Relaxed surfaces of AgLi3Rh4Sn4Cd4 (P-43m)

Miller indices refer to the conventional cell with roughly a = 6.4 Å. A slab's termination, or an adsorbate's site, needn't be the most stable one. Unless it was free, the lattice is the bulk crystal's, which may come from another functional.

A (110) slab (2 Ag, 8 Cd, 6 Li, 8 Rh and 8 Sn atoms), relaxed in r2SCAN+rVV10 with the first 16 atoms held:
32
Lattice="6.4472 0 0 0 9.1177 0 0 0 21.2639" pbc="T T F"
Li 3.115 2.294 5.741
Li 3.115 6.823 5.741
Sn 1.454 0 5.837
Cd 4.808 0 5.85
Sn 1.444 4.559 5.913
Cd 4.852 4.559 5.882
Rh 6.426 2.279 6.177
Rh 6.426 6.838 6.177
Ag 0 0 8.255
Rh 3.224 0 8.255
Cd 1.627 2.302 8.255
Sn 4.817 2.305 8.255
Li 0 4.559 8.255
Rh 3.224 4.559 8.255
Cd 1.627 6.816 8.255
Sn 4.817 6.813 8.255
Cd 4.84 0 10.533
Rh 0.013 2.248 10.511
Li 3.194 2.305 10.518
Sn 1.563 4.559 10.514
Cd 4.896 4.559 10.481
Li 3.194 6.812 10.518
Rh 0.013 6.87 10.511
Sn 1.609 0 10.585
Rh 3.231 0 12.643
Rh 3.217 4.559 12.558
Sn 4.708 2.297 12.834
Sn 4.708 6.82 12.834
Li 6.352 0 13.04
Cd 1.637 2.289 12.951
Ag 6.4 4.559 13.007
Cd 1.637 6.829 12.951

A (110) slab with H added as an adsorbate (2 Ag, 8 Cd, 1 H, 6 Li, 8 Rh and 8 Sn atoms), relaxed in r2SCAN+rVV10 with the first 16 atoms held:
33
Lattice="6.4472 0 0 0 9.1177 0 0 0 21.2639" pbc="T T F"
Li 3.115 2.294 5.741
Li 3.115 6.823 5.741
Sn 1.454 0 5.837
Cd 4.808 0 5.85
Sn 1.444 4.559 5.913
Cd 4.852 4.559 5.882
Rh 6.426 2.279 6.177
Rh 6.426 6.838 6.177
Ag 0 0 8.255
Rh 3.224 0 8.255
Cd 1.627 2.302 8.255
Sn 4.817 2.305 8.255
Li 0 4.559 8.255
Rh 3.224 4.559 8.255
Cd 1.627 6.816 8.255
Sn 4.817 6.813 8.255
Rh 0.031 2.237 10.494
Li 3.189 2.314 10.516
Sn 1.571 4.553 10.51
Cd 4.913 4.564 10.472
Li 3.187 6.809 10.516
Rh 0.039 6.883 10.499
Sn 1.606 0.003 10.558
Cd 4.821 0 10.607
Rh 3.242 4.557 12.542
Rh 3.074 9.103 12.727
Sn 4.732 2.283 12.803
Sn 4.719 6.845 12.816
Cd 1.629 2.357 12.991
Ag 6.363 4.559 13.042
Cd 1.619 6.762 12.96
Li 6.444 0.004 13.097
H 1.872 0.307 13.846

A (110) slab with H added as an adsorbate (2 Ag, 8 Cd, 1 H, 6 Li, 8 Rh and 8 Sn atoms), relaxed in r2SCAN+rVV10 with the first 16 atoms held:
33
Lattice="6.4472 0 0 0 9.1177 0 0 0 21.2639" pbc="T T F"
Li 6.36 0 5.741
Cd 1.626 2.284 5.808
Ag 6.402 4.559 5.809
Cd 1.626 6.834 5.808
Sn 4.702 2.294 5.9
Sn 4.702 6.824 5.9
Rh 3.212 0 6.111
Rh 3.203 4.559 6.149
Sn 1.63 0 8.204
Cd 4.82 0 8.207
Rh 0 2.279 8.229
Li 3.224 2.279 8.229
Rh 0 6.838 8.229
Li 3.224 6.838 8.229
Sn 1.63 4.559 8.255
Cd 4.82 4.559 8.252
Cd 1.697 2.311 10.437
Sn 4.801 2.278 10.485
Li 6.411 4.547 10.47
Cd 1.666 6.785 10.528
Sn 4.778 6.816 10.469
Ag 0.031 9.096 10.5
Rh 3.242 9.103 10.496
Rh 3.299 4.551 10.599
Rh 0.043 2.259 12.517
Rh 6.322 6.827 12.611
Sn 1.468 4.58 12.794
Cd 4.825 0.072 12.934
Li 3.089 2.303 12.949
Cd 4.903 4.478 12.91
Sn 1.508 9.093 12.886
Li 3.248 6.808 13.017
H 5.108 7.164 13.724
